Relaxed surfaces of LaNi2Ge2 (I4/mmm)

Miller indices refer to the conventional cell with roughly a = 4.2 Å, c = 9.9 Å. A slab's termination, or an adsorbate's site, needn't be the most stable one. Unless it was free, the lattice is the bulk crystal's, which may come from another functional.

A (001) slab with La beyond the crystal's formula (Ge4La3Ni4), relaxed in r2SCAN:
11
Lattice="4.1855 0 0 0 4.1855 0 0 0 25.5291" pbc="T T F"
La 0 0 8.114
Ge 2.093 2.093 9.092
Ni 2.093 0 10.269
Ni 0 2.093 10.269
Ge 0 0 11.447
La 2.093 2.093 12.765
Ge 0 0 14.082
Ni 2.093 0 15.26
Ni 0 2.093 15.26
Ge 2.093 2.093 16.437
La 0 0 17.415

A (001) slab with Ge4Ni4 beyond the crystal's formula (Ge12La4Ni12), relaxed in r2SCAN:
28
Lattice="4.1855 0 0 0 8.3709 0 0 0 27.773" pbc="T T F"
Ge 0.448 0.355 8.066
Ge 3.737 4.541 8.066
Ni 3.818 2.371 8.94
Ni 0.367 6.556 8.94
Ni 1.645 4.097 8.952
Ni 2.54 8.283 8.952
Ge 1.787 1.968 9.902
Ge 2.399 6.153 9.902
La 0.039 4.132 11.47
La 4.146 8.317 11.47
Ge 1.998 2.052 12.762
Ge 2.187 6.238 12.762
Ni 4.065 1.909 13.888
Ni 2.226 4.161 13.881
Ni 0.12 6.094 13.888
Ni 1.96 8.347 13.881
Ge 0.106 4.012 15.008
Ge 4.08 8.198 15.008
La 2.109 1.972 16.304
La 2.077 6.157 16.304
Ge 0.305 4.001 17.873
Ge 3.881 8.187 17.873
Ni 1.726 0.215 18.834
Ni 3.738 1.945 18.823
Ni 2.46 4.401 18.834
Ni 0.447 6.13 18.823
Ge 1.645 2.386 19.708
Ge 2.541 6.571 19.708

A (001) slab with Ge2 beyond the crystal's formula (Ge10La4Ni8), relaxed in r2SCAN:
22
Lattice="4.1855 0 0 0 8.3709 0 0 0 25.5291" pbc="T T F"
La 0 4.185 8.112
Ge 0 0 8.548
Ge 2.093 2.127 9.088
Ge 2.093 6.243 9.088
Ni 2.093 0 10.199
Ni 0 1.996 10.253
Ni 2.093 4.185 10.349
Ni 0 6.375 10.253
Ge 0 4.185 11.378
Ge 0 0 11.498
La 2.093 2.093 12.765
La 2.093 6.278 12.765
Ge 0 4.185 14.031
Ge 0 0 14.151
Ni 2.093 0 15.18
Ni 0 2.19 15.276
Ni 2.093 4.185 15.33
Ni 0 6.181 15.276
Ge 2.093 2.058 16.441
Ge 2.093 6.313 16.441
Ge 0 4.185 16.981
La 0 0 17.417
